Relaxed structures from a DFT study of cyclo[CH(SiH3)CHCHCHCH] adsorbed on Co/Si-terminated CoSi(100)

They can include metastable forms and reference structures, such as a clean host or a free molecule. Learned potentials proposed many of the starting structures, and made any amorphous part.

A slab (C5Co48H8Si49), relaxed in rev-vdW-DF2 with the first 48 atoms held:
110
Lattice="12.4992 0 0 -3.1248 9.3744 0 0 0 25" pbc="T T F"
Co 0 2.219 6
Co 6.25 2.219 6
Co 3.125 5.344 6
Co 9.374 5.344 6
Co 0 8.469 6
Co 6.25 8.469 6
Si 0.983 0 6.055
Si 7.232 0 6.055
Si 4.107 3.125 6.055
Si 10.357 3.125 6.055
Si 0.983 6.25 6.055
Si 7.232 6.25 6.055
Si 4.687 0.58 6.874
Si 10.937 0.58 6.874
Co 2.468 1.562 6.929
Co 8.718 1.562 6.929
Si 1.562 3.704 6.874
Si 7.812 3.704 6.874
Co -0.657 4.687 6.929
Co 5.593 4.687 6.929
Si -1.562 6.829 6.874
Si 4.687 6.829 6.874
Co 2.468 7.812 6.929
Co 8.718 7.812 6.929
Co 4.687 2.468 8.21
Co 10.937 2.468 8.21
Co 1.562 5.593 8.21
Co 7.812 5.593 8.21
Co -1.562 8.718 8.21
Co 4.687 8.718 8.21
Si 0.58 1.562 8.264
Si 6.829 1.562 8.264
Si 3.704 4.687 8.264
Si 9.954 4.687 8.264
Si 0.58 7.812 8.264
Si 6.829 7.812 8.264
Co 5.344 0 9.139
Co 11.594 0 9.139
Si 3.125 0.983 9.084
Si 9.374 0.983 9.084
Co 2.219 3.125 9.139
Co 8.469 3.125 9.139
Si 0 4.107 9.084
Si 6.25 4.107 9.084
Co -0.906 6.25 9.139
Co 5.344 6.25 9.139
Si 3.125 7.232 9.084
Si 9.374 7.232 9.084
Co 0.007 2.225 10.429
Co 6.259 2.211 10.425
Co 9.389 5.343 10.417
Co 3.145 5.362 10.428
Co 0.024 8.467 10.427
Co 6.258 8.458 10.42
Si 4.111 3.13 10.475
Si 10.356 3.126 10.495
Si 7.234 6.247 10.497
Si 0.991 6.269 10.5
Si -2.14 9.368 10.482
Si 4.1 9.36 10.506
Si 4.707 0.57 11.331
Si 10.934 0.565 11.302
Co 2.47 1.543 11.279
Co 8.728 1.526 11.305
Si 1.574 3.694 11.289
Si 7.826 3.696 11.291
Co -0.658 4.69 11.335
Co 5.622 4.652 11.304
Si -1.543 6.821 11.312
Si 4.697 6.816 11.305
Co 8.735 7.789 11.302
Co 2.466 7.811 11.419
Co 4.709 2.503 12.586
Co 10.979 2.482 12.615
Co 1.602 5.572 12.591
Co 7.892 5.616 12.621
Co -1.509 8.729 12.606
Co 4.7 8.697 12.62
Si 0.607 1.534 12.843
Si 6.832 1.563 12.805
Si 3.732 4.667 12.848
Si 6.842 7.807 12.847
Si 9.999 4.655 12.853
Si 0.611 7.788 12.85
Si 3.166 0.968 13.397
Co 2.211 3.063 13.41
Co 8.457 3.068 13.392
Si 0.11 4.018 13.448
Co 5.379 6.168 13.369
Si 9.456 7.213 13.441
Co 8.458 9.319 13.415
Si 9.461 0.94 13.457
Si 6.361 4.052 13.455
Co 5.312 0.021 13.631
Co -0.846 6.127 13.554
Si 3.207 7.058 13.608
H -1.502 5.668 14.827
C 3.487 8.822 15.378
H 4.562 8.993 15.389
C 2.882 7.439 15.494
C 5.649 0.462 15.574
C 1.254 9.18 15.572
Si -0.041 6.526 15.666
H 5.848 1.517 15.76
H 3.459 0.326 15.86
C 1.436 7.728 15.94
H 3.424 6.743 16.154
H 0.423 5.29 16.384
H -1.051 7.175 16.578
H 1.424 7.691 17.056

A slab (C5Co48H8Si49), relaxed in rev-vdW-DF2 with the first 48 atoms held:
110
Lattice="12.4992 0 0 -3.1248 9.3744 0 0 0 25" pbc="T T F"
Co 0 2.219 6
Co 6.25 2.219 6
Co 3.125 5.344 6
Co 9.374 5.344 6
Co 0 8.469 6
Co 6.25 8.469 6
Si 0.983 0 6.055
Si 7.232 0 6.055
Si 4.107 3.125 6.055
Si 10.357 3.125 6.055
Si 0.983 6.25 6.055
Si 7.232 6.25 6.055
Si 4.687 0.58 6.874
Si 10.937 0.58 6.874
Co 2.468 1.562 6.929
Co 8.718 1.562 6.929
Si 1.562 3.704 6.874
Si 7.812 3.704 6.874
Co -0.657 4.687 6.929
Co 5.593 4.687 6.929
Si -1.562 6.829 6.874
Si 4.687 6.829 6.874
Co 2.468 7.812 6.929
Co 8.718 7.812 6.929
Co 4.687 2.468 8.21
Co 10.937 2.468 8.21
Co 1.562 5.593 8.21
Co 7.812 5.593 8.21
Co -1.562 8.718 8.21
Co 4.687 8.718 8.21
Si 0.58 1.562 8.264
Si 6.829 1.562 8.264
Si 3.704 4.687 8.264
Si 9.954 4.687 8.264
Si 0.58 7.812 8.264
Si 6.829 7.812 8.264
Co 5.344 0 9.139
Co 11.594 0 9.139
Si 3.125 0.983 9.084
Si 9.374 0.983 9.084
Co 2.219 3.125 9.139
Co 8.469 3.125 9.139
Si 0 4.107 9.084
Si 6.25 4.107 9.084
Co -0.906 6.25 9.139
Co 5.344 6.25 9.139
Si 3.125 7.232 9.084
Si 9.374 7.232 9.084
Co 0.009 2.213 10.427
Co 6.271 2.219 10.413
Co 3.137 5.349 10.431
Co 9.385 5.341 10.426
Co 0.011 8.473 10.422
Co 6.263 8.459 10.422
Si 7.237 0 10.49
Si 4.111 3.135 10.473
Si 10.355 3.123 10.493
Si 7.233 6.249 10.497
Si 0.987 6.252 10.501
Si -2.14 9.369 10.495
Si 4.711 0.574 11.288
Si 10.936 0.565 11.302
Co 8.735 1.535 11.306
Co 2.468 1.564 11.332
Si 1.584 3.69 11.327
Si 7.82 3.696 11.302
Co -0.642 4.659 11.303
Co 5.609 4.656 11.307
Si -1.555 6.816 11.305
Si 4.693 6.811 11.308
Co 8.742 7.786 11.316
Co 2.466 7.818 11.358
Co 4.728 2.466 12.556
Co 10.981 2.491 12.616
Co 1.607 5.582 12.622
Co 7.85 5.612 12.616
Co -1.502 8.733 12.622
Co 4.731 8.722 12.597
Si 0.588 1.541 12.799
Si 6.854 1.548 12.846
Si 3.725 4.627 12.845
Si 6.85 7.789 12.847
Si 9.977 4.677 12.857
Si 0.625 7.765 12.86
Si 3.214 0.918 13.419
Co 8.452 3.072 13.405
Si 0.07 4.071 13.444
Co -0.912 6.192 13.414
Co 5.321 6.183 13.412
Co 8.455 9.322 13.406
Si 9.459 0.945 13.472
Si 6.336 4.05 13.467
Si 3.215 7.176 13.496
Si 9.473 7.195 13.476
Co 2.242 9.312 13.537
Co 2.25 2.986 13.596
H 6.046 0.531 14.746
C 2.392 1.901 15.534
C 2.388 3.342 15.622
H 1.473 1.323 15.658
Si 1.507 9.196 15.7
H 1.5 3.927 15.87
H 0.529 8.063 15.898
C 3.705 3.747 16.106
C 3.658 1.403 16.248
H 4.025 4.786 16.196
C 4.443 2.658 16.442
H 5.466 2.675 16.82
H 2.503 9.025 16.814
H 3.292 1.058 17.242

A slab (C5Co48H8Si49), relaxed in rev-vdW-DF2 with the first 48 atoms held:
110
Lattice="12.4992 0 0 -3.1248 9.3744 0 0 0 25" pbc="T T F"
Co 0 2.219 6
Co 6.25 2.219 6
Co 3.125 5.344 6
Co 9.374 5.344 6
Co 0 8.469 6
Co 6.25 8.469 6
Si 0.983 0 6.055
Si 7.232 0 6.055
Si 4.107 3.125 6.055
Si 10.357 3.125 6.055
Si 0.983 6.25 6.055
Si 7.232 6.25 6.055
Si 4.687 0.58 6.874
Si 10.937 0.58 6.874
Co 2.468 1.562 6.929
Co 8.718 1.562 6.929
Si 1.562 3.704 6.874
Si 7.812 3.704 6.874
Co -0.657 4.687 6.929
Co 5.593 4.687 6.929
Si -1.562 6.829 6.874
Si 4.687 6.829 6.874
Co 2.468 7.812 6.929
Co 8.718 7.812 6.929
Co 4.687 2.468 8.21
Co 10.937 2.468 8.21
Co 1.562 5.593 8.21
Co 7.812 5.593 8.21
Co -1.562 8.718 8.21
Co 4.687 8.718 8.21
Si 0.58 1.562 8.264
Si 6.829 1.562 8.264
Si 3.704 4.687 8.264
Si 9.954 4.687 8.264
Si 0.58 7.812 8.264
Si 6.829 7.812 8.264
Co 5.344 0 9.139
Co 11.594 0 9.139
Si 3.125 0.983 9.084
Si 9.374 0.983 9.084
Co 2.219 3.125 9.139
Co 8.469 3.125 9.139
Si 0 4.107 9.084
Si 6.25 4.107 9.084
Co -0.906 6.25 9.139
Co 5.344 6.25 9.139
Si 3.125 7.232 9.084
Si 9.374 7.232 9.084
Co 6.263 2.216 10.422
Co 3.139 5.335 10.414
Co 9.389 5.333 10.428
Co 0.012 8.461 10.422
Co 6.26 8.482 10.425
Si 7.227 0.008 10.491
Co -0.008 2.219 10.464
Si 4.115 3.12 10.491
Si 10.36 3.116 10.536
Si 7.233 6.25 10.478
Si 0.982 6.251 10.484
Si -2.14 9.371 10.488
Si 4.697 0.562 11.304
Si 10.938 0.608 11.3
Co 2.508 1.526 11.295
Co 8.73 1.569 11.34
Si 1.587 3.692 11.291
Si 7.822 3.695 11.316
Co 5.617 4.66 11.3
Si -1.537 6.816 11.32
Si 4.685 6.807 11.298
Co 2.476 7.782 11.305
Co 8.717 7.803 11.273
Co -0.65 4.667 11.368
Co 4.753 2.487 12.612
Co 1.617 5.608 12.582
Co 7.852 5.618 12.606
Co -1.53 8.716 12.605
Co 4.696 8.707 12.589
Si 0.704 1.519 12.835
Si 3.744 4.683 12.841
Si 9.96 4.725 12.786
Si 6.861 7.783 12.83
Si 6.857 1.545 12.873
Co 11.036 2.521 12.873
Si 0.594 7.766 12.865
Co 11.57 0.001 13.389
Si 9.378 0.822 13.416
Co 2.262 3.065 13.383
Co 5.342 6.191 13.41
Si 9.417 7.225 13.396
Co 2.201 9.312 13.403
Si 3.229 0.931 13.484
Co 8.514 3.051 13.536
Si 0.189 4.063 13.499
Si 6.336 4.075 13.456
Si 3.201 7.181 13.476
Co -0.902 6.125 13.572
H 11.632 1.449 14.096
Si 10.162 2.985 15.05
H 8.436 3.24 15.103
C -1.702 5.854 15.548
C -0.392 6.406 15.608
H 9.9 6.455 15.715
H -0.169 7.47 15.7
H 10.331 1.848 16.017
C 10.824 4.456 16.116
C 0.488 5.367 16.145
H 1.568 5.475 16.25
C -0.229 4.25 16.451
H 0.181 3.312 16.827
H 10.179 4.391 17.016

A slab (C5Co48H8Si49), relaxed in rev-vdW-DF2 with the first 48 atoms held:
110
Lattice="12.4992 0 0 -3.1248 9.3744 0 0 0 25" pbc="T T F"
Co 0 2.219 6
Co 6.25 2.219 6
Co 3.125 5.344 6
Co 9.374 5.344 6
Co 0 8.469 6
Co 6.25 8.469 6
Si 0.983 0 6.055
Si 7.232 0 6.055
Si 4.107 3.125 6.055
Si 10.357 3.125 6.055
Si 0.983 6.25 6.055
Si 7.232 6.25 6.055
Si 4.687 0.58 6.874
Si 10.937 0.58 6.874
Co 2.468 1.562 6.929
Co 8.718 1.562 6.929
Si 1.562 3.704 6.874
Si 7.812 3.704 6.874
Co -0.657 4.687 6.929
Co 5.593 4.687 6.929
Si -1.562 6.829 6.874
Si 4.687 6.829 6.874
Co 2.468 7.812 6.929
Co 8.718 7.812 6.929
Co 4.687 2.468 8.21
Co 10.937 2.468 8.21
Co 1.562 5.593 8.21
Co 7.812 5.593 8.21
Co -1.562 8.718 8.21
Co 4.687 8.718 8.21
Si 0.58 1.562 8.264
Si 6.829 1.562 8.264
Si 3.704 4.687 8.264
Si 9.954 4.687 8.264
Si 0.58 7.812 8.264
Si 6.829 7.812 8.264
Co 5.344 0 9.139
Co 11.594 0 9.139
Si 3.125 0.983 9.084
Si 9.374 0.983 9.084
Co 2.219 3.125 9.139
Co 8.469 3.125 9.139
Si 0 4.107 9.084
Si 6.25 4.107 9.084
Co -0.906 6.25 9.139
Co 5.344 6.25 9.139
Si 3.125 7.232 9.084
Si 9.374 7.232 9.084
Co 0.019 2.21 10.42
Co 6.256 2.214 10.421
Co 3.136 5.337 10.429
Co 9.39 5.36 10.425
Co 0.011 8.463 10.424
Co 6.265 8.473 10.428
Si 0.988 0 10.49
Si 4.106 3.12 10.497
Si 10.36 3.135 10.473
Si 0.984 6.249 10.496
Si 7.237 6.255 10.494
Si 4.107 9.372 10.496
Si 4.692 0.566 11.303
Si 10.966 0.569 11.305
Co 2.49 1.533 11.313
Co 8.709 1.57 11.328
Si 1.565 3.691 11.302
Si 7.824 3.696 11.306
Co -0.643 4.659 11.297
Co 5.608 4.658 11.311
Si -1.548 6.82 11.304
Si 4.694 6.813 11.305
Co 2.492 7.783 11.315
Co 8.718 7.821 11.362
Co 4.738 2.486 12.624
Co 10.977 2.468 12.562
Co 1.601 5.607 12.613
Co 7.849 5.575 12.605
Co -1.532 8.733 12.61
Co 4.749 8.731 12.621
Si 0.586 1.52 12.837
Si 6.854 1.542 12.849
Si 3.722 4.665 12.846
Si 6.865 7.753 12.832
Si 9.991 4.646 12.861
Si 0.604 7.793 12.855
Si 9.475 0.901 13.396
Co 2.195 3.064 13.402
Co -0.918 6.187 13.405
Co 5.338 6.181 13.421
Co 2.21 9.318 13.402
Si 3.216 0.938 13.472
Co 8.527 3.006 13.55
Si 0.079 4.054 13.46
Si 6.333 4.056 13.468
Si 3.223 7.191 13.474
Si 9.473 7.151 13.471
Co 8.447 9.288 13.612
H 8.954 3.717 14.803
C 10.69 0.045 15.643
C 12.107 0.19 15.653
Si 8.461 2.175 15.693
H 7.065 8.459 15.778
H -2.81 8.749 15.8
H 7.356 1.167 15.882
C -0.09 1.55 16.082
H 0.917 1.967 16.125
C 10.087 1.293 16.284
C 11.268 2.194 16.434
H 8.246 3.151 16.82
H 11.2 3.222 16.793
H 9.749 0.965 17.292

A slab (C5Co48H8Si49), relaxed in rev-vdW-DF2 with the first 48 atoms held:
110
Lattice="12.4992 0 0 -3.1248 9.3744 0 0 0 25" pbc="T T F"
Co 0 2.219 6
Co 6.25 2.219 6
Co 3.125 5.344 6
Co 9.374 5.344 6
Co 0 8.469 6
Co 6.25 8.469 6
Si 0.983 0 6.055
Si 7.232 0 6.055
Si 4.107 3.125 6.055
Si 10.357 3.125 6.055
Si 0.983 6.25 6.055
Si 7.232 6.25 6.055
Si 4.687 0.58 6.874
Si 10.937 0.58 6.874
Co 2.468 1.562 6.929
Co 8.718 1.562 6.929
Si 1.562 3.704 6.874
Si 7.812 3.704 6.874
Co -0.657 4.687 6.929
Co 5.593 4.687 6.929
Si -1.562 6.829 6.874
Si 4.687 6.829 6.874
Co 2.468 7.812 6.929
Co 8.718 7.812 6.929
Co 4.687 2.468 8.21
Co 10.937 2.468 8.21
Co 1.562 5.593 8.21
Co 7.812 5.593 8.21
Co -1.562 8.718 8.21
Co 4.687 8.718 8.21
Si 0.58 1.562 8.264
Si 6.829 1.562 8.264
Si 3.704 4.687 8.264
Si 9.954 4.687 8.264
Si 0.58 7.812 8.264
Si 6.829 7.812 8.264
Co 5.344 0 9.139
Co 11.594 0 9.139
Si 3.125 0.983 9.084
Si 9.374 0.983 9.084
Co 2.219 3.125 9.139
Co 8.469 3.125 9.139
Si 0 4.107 9.084
Si 6.25 4.107 9.084
Co -0.906 6.25 9.139
Co 5.344 6.25 9.139
Si 3.125 7.232 9.084
Si 9.374 7.232 9.084
Co 0.003 2.205 10.431
Co 6.26 2.235 10.423
Co 9.398 5.335 10.413
Co 3.137 5.356 10.425
Co 0.017 8.461 10.42
Co 6.281 8.48 10.408
Si 7.236 0.026 10.457
Si 4.108 3.147 10.504
Si 10.352 3.103 10.512
Si 0.987 6.24 10.508
Si 7.241 6.25 10.471
Si -2.14 9.369 10.496
Si 4.705 0.577 11.305
Si 10.948 0.555 11.35
Co 2.474 1.533 11.298
Co 8.718 1.55 11.322
Si 1.571 3.686 11.303
Si 7.803 3.706 11.299
Co -0.635 4.634 11.316
Si -1.532 6.809 11.289
Si 4.694 6.822 11.31
Co 2.464 7.813 11.338
Co 8.758 7.788 11.294
Co 5.578 4.721 11.361
Co 4.72 8.741 12.51
Co 4.719 2.475 12.605
Co 1.639 5.584 12.632
Co 7.864 5.622 12.568
Co -1.48 8.733 12.629
Co 10.931 2.421 12.652
Si 6.853 7.824 12.727
Si 6.839 1.563 12.849
Si 9.986 4.65 12.847
Si 0.567 1.508 12.871
Si 0.638 7.766 12.862
Si 3.792 4.676 12.974
Si 3.198 0.947 13.423
Co 2.213 3.053 13.398
Co 8.407 3.132 13.398
Co -0.878 6.169 13.382
Si 9.528 7.124 13.415
Si 0.091 4.021 13.462
Si 6.316 4.119 13.511
Si 3.244 7.174 13.454
Co 8.464 9.178 13.531
Si 9.326 0.961 13.611
Co 5.412 6.326 13.611
Co 2.292 9.249 13.55
H 4.65 0.158 14.817
C 7.283 8.503 15.081
C 6.679 7.134 15.233
C 9.28 0.113 15.38
H 7.32 6.275 15.432
C 5.328 7.214 15.624
H 8.215 8.644 15.676
Si 3.175 9.288 15.672
C 4.97 8.659 15.92
H 9.587 0.901 16.085
H 6.339 1.319 16.212
H 4.838 6.415 16.184
H 2.426 8.483 16.7
H 4.997 8.729 17.032
